Relaxed structures: I4/mmm TiAl3(001) on F-43m ZnSe(110)

3 cells of TiAl3(001) on 2 of ZnSe(110), with [100] along [1-10]; the film is strained by +4.6% and −1.4% in the plane and −0.3% along its normal. The learned potential PET-MAD placed the film on the substrate, for up to three pairs of terminations. DFT then relaxed up to 6 Å on each side of the interface, with the rest of the substrate held and the rest of the film rigid, and the same atoms of each slab alone.

The interface (27 Al, 20 Se, 9 Ti and 20 Zn atoms), relaxed in r2SCAN+rVV10:
76
Lattice="3.9914 0 0 0 11.2894 0 0 0 44.8" pbc="T T F"
Se 3.988 4.357 7.053
Se 3.988 10.001 7.053
Zn 1.991 3.236 7.686
Zn 1.991 8.88 7.686
Zn 0.001 5.633 9.122
Zn 0.001 11.277 9.122
Se 1.995 1.408 9.223
Se 1.995 7.052 9.223
Zn 1.997 2.833 11.222
Se 0.001 4.252 11.178
Zn 1.997 8.478 11.222
Se 0.001 9.897 11.178
Zn 0 0 13.192
Se 1.996 1.411 13.192
Zn 0 5.645 13.192
Se 1.996 7.056 13.192
Zn 1.996 2.822 15.187
Se 0 4.234 15.187
Zn 1.996 8.467 15.187
Se 0 9.878 15.187
Zn 0 0 17.183
Se 1.996 1.411 17.183
Zn 0 5.645 17.183
Se 1.996 7.056 17.183
Zn 1.996 2.822 19.179
Se 0 4.234 19.179
Zn 1.996 8.467 19.179
Se 0 9.878 19.179
Se 1.957 1.384 21.149
Zn 0.033 5.674 21.159
Se 2.029 7.077 21.206
Zn 3.954 11.28 21.165
Zn 2.014 2.757 23.144
Se 0.012 4.194 23.098
Zn 1.923 8.522 23.187
Se 3.958 9.951 23.184
Se 2.885 1.572 25.222
Se 1.234 7.228 25.233
Zn 3.392 5.054 25.284
Zn 0.902 11.065 25.257
Ti 3.087 7.092 27.114
Al 1.031 9.07 27.157
Ti 2.964 10.985 27.223
Ti 3.032 3.314 27.279
Al 1.096 5.134 27.323
Al 1.006 1.529 27.564
Al 1.043 7.155 29.298
Al 3.025 9.009 29.295
Al 3.011 1.492 29.424
Al 1.036 3.418 29.448
Al 3.045 5.258 29.363
Al 1.022 10.832 29.387
Ti 1.03 1.481 31.483
Al 3.029 3.385 31.513
Ti 1.036 5.283 31.474
Al 3.03 7.15 31.453
Ti 1.032 9.005 31.463
Al 3.025 10.879 31.488
Al 3.027 1.492 33.604
Al 1.033 3.371 33.581
Al 3.027 5.255 33.604
Al 1.033 7.134 33.581
Al 3.027 9.018 33.604
Al 1.033 10.897 33.581
Al 1.034 1.494 35.662
Ti 3.031 3.374 35.735
Al 1.034 5.257 35.662
Ti 3.031 7.137 35.735
Al 1.034 9.02 35.662
Ti 3.031 10.9 35.735
Al 3.032 1.494 37.753
Al 1.033 3.376 37.751
Al 3.032 5.257 37.753
Al 1.033 7.139 37.751
Al 3.032 9.02 37.753
Al 1.033 10.903 37.751

The strained slab of I4/mmm TiAl3(001) alone (27 Al and 9 Ti atoms), relaxed in r2SCAN+rVV10:
36
Lattice="3.9914 0 0 0 11.2894 0 0 0 24" pbc="T T F"
Al 1.025 1.489 6.732
Al 1.025 5.252 6.732
Al 1.025 9.015 6.732
Ti 3.02 3.37 6.787
Ti 3.02 7.133 6.787
Ti 3.02 10.896 6.787
Al 3.02 1.489 8.867
Al 1.024 3.371 8.88
Al 3.02 5.252 8.867
Al 1.024 7.133 8.88
Al 3.02 9.015 8.867
Al 1.024 10.897 8.879
Ti 1.024 1.489 11.025
Al 3.02 3.371 10.985
Ti 1.024 5.252 11.025
Al 3.02 7.134 10.985
Ti 1.024 9.015 11.025
Al 3.02 10.897 10.985
Al 3.019 1.49 13.139
Al 1.024 3.369 13.115
Al 3.019 5.253 13.139
Al 1.024 7.132 13.115
Al 3.019 9.017 13.139
Al 1.024 10.896 13.115
Al 1.026 1.492 15.197
Al 1.026 5.255 15.197
Al 1.026 9.018 15.197
Ti 3.023 3.372 15.269
Ti 3.023 7.135 15.269
Ti 3.023 10.898 15.269
Al 3.024 1.492 17.288
Al 1.024 3.375 17.286
Al 3.024 5.255 17.288
Al 1.024 7.138 17.286
Al 3.024 9.018 17.288
Al 1.024 10.901 17.286

The interface (27 Al, 20 Se, 9 Ti and 20 Zn atoms), relaxed in r2SCAN+rVV10:
76
Lattice="3.9914 0 0 0 11.2894 0 0 0 44.8" pbc="T T F"
Se 3.988 4.357 6.931
Se 3.988 10.001 6.931
Zn 1.991 3.236 7.564
Zn 1.991 8.88 7.564
Zn 0.001 5.633 9
Zn 0.001 11.277 9
Se 1.995 1.408 9.101
Se 1.995 7.052 9.101
Zn 1.997 2.833 11.1
Se 0.001 4.252 11.056
Zn 1.997 8.478 11.1
Se 0.001 9.897 11.056
Zn 0 0 13.069
Se 1.996 1.411 13.069
Zn 0 5.645 13.069
Se 1.996 7.056 13.069
Zn 1.996 2.822 15.065
Se 0 4.234 15.065
Zn 1.996 8.467 15.065
Se 0 9.878 15.065
Zn 0 0 17.061
Se 1.996 1.411 17.061
Zn 0 5.645 17.061
Se 1.996 7.056 17.061
Zn 1.996 2.822 19.057
Se 0 4.234 19.057
Zn 1.996 8.467 19.057
Se 0 9.878 19.057
Se 2.009 1.387 21.04
Zn 0.006 5.667 21.032
Se 2 7.061 21.058
Zn 0.01 11.278 21.056
Zn 2.088 2.82 23.007
Se 0.086 4.212 22.989
Se 3.941 9.852 23.042
Zn 1.941 8.454 23.069
Se 1.964 1.433 25.03
Se 2.041 7.025 25.07
Zn 3.854 5.239 25.155
Zn 0.23 10.993 25.163
Al 1.062 2.356 27.296
Al 3.017 4.2 27.323
Al 2.904 7.888 27.331
Al 0.848 9.78 27.344
Al 2.978 0.37 27.39
Al 0.97 5.986 27.458
Ti 3.002 2.286 29.268
Ti 2.884 9.787 29.323
Al 0.95 0.383 29.375
Ti 2.943 6.052 29.356
Al 0.918 7.927 29.411
Al 0.974 4.16 29.457
Al 2.944 0.404 31.452
Al 0.959 2.262 31.476
Al 2.962 4.152 31.462
Al 0.948 6.049 31.492
Al 2.928 7.925 31.465
Al 0.94 9.817 31.475
Ti 0.952 0.399 33.567
Al 2.946 2.28 33.631
Ti 0.952 4.162 33.567
Al 2.946 6.043 33.631
Ti 0.952 7.925 33.567
Al 2.946 9.806 33.631
Al 2.946 0.396 35.772
Al 0.951 2.28 35.754
Al 2.946 4.159 35.772
Al 0.951 6.043 35.754
Al 2.946 7.922 35.772
Al 0.951 9.806 35.754
Ti 2.945 2.272 37.798
Ti 2.945 6.036 37.798
Ti 2.945 9.799 37.798
Al 0.95 0.393 37.903
Al 0.95 4.156 37.903
Al 0.95 7.919 37.903

The strained slab of I4/mmm TiAl3(001) alone (27 Al and 9 Ti atoms), relaxed in r2SCAN+rVV10:
36
Lattice="3.9914 0 0 0 11.2894 0 0 0 24" pbc="T T F"
Al 2.952 0.371 6.73
Al 0.956 2.253 6.728
Al 2.952 4.134 6.73
Al 0.956 6.016 6.728
Al 2.952 7.897 6.73
Al 0.956 9.779 6.728
Ti 2.951 2.253 8.707
Ti 2.951 6.016 8.707
Ti 2.951 9.779 8.707
Al 0.956 0.371 8.821
Al 0.956 4.135 8.821
Al 0.956 7.898 8.821
Al 2.951 0.371 10.849
Al 2.951 4.134 10.849
Al 2.951 7.897 10.849
Al 0.955 2.253 10.869
Al 0.955 6.016 10.869
Al 0.955 9.779 10.869
Ti 0.955 0.371 12.955
Al 2.949 2.253 13.019
Ti 0.955 4.134 12.955
Al 2.949 6.016 13.019
Ti 0.955 7.898 12.955
Al 2.949 9.779 13.019
Al 0.954 2.253 15.142
Al 0.954 6.016 15.142
Al 0.954 9.779 15.142
Al 2.949 0.368 15.161
Al 2.949 4.131 15.161
Al 2.949 7.895 15.161
Ti 2.949 2.245 17.187
Ti 2.949 6.008 17.187
Ti 2.949 9.772 17.187
Al 0.953 0.365 17.291
Al 0.953 4.128 17.291
Al 0.953 7.892 17.291
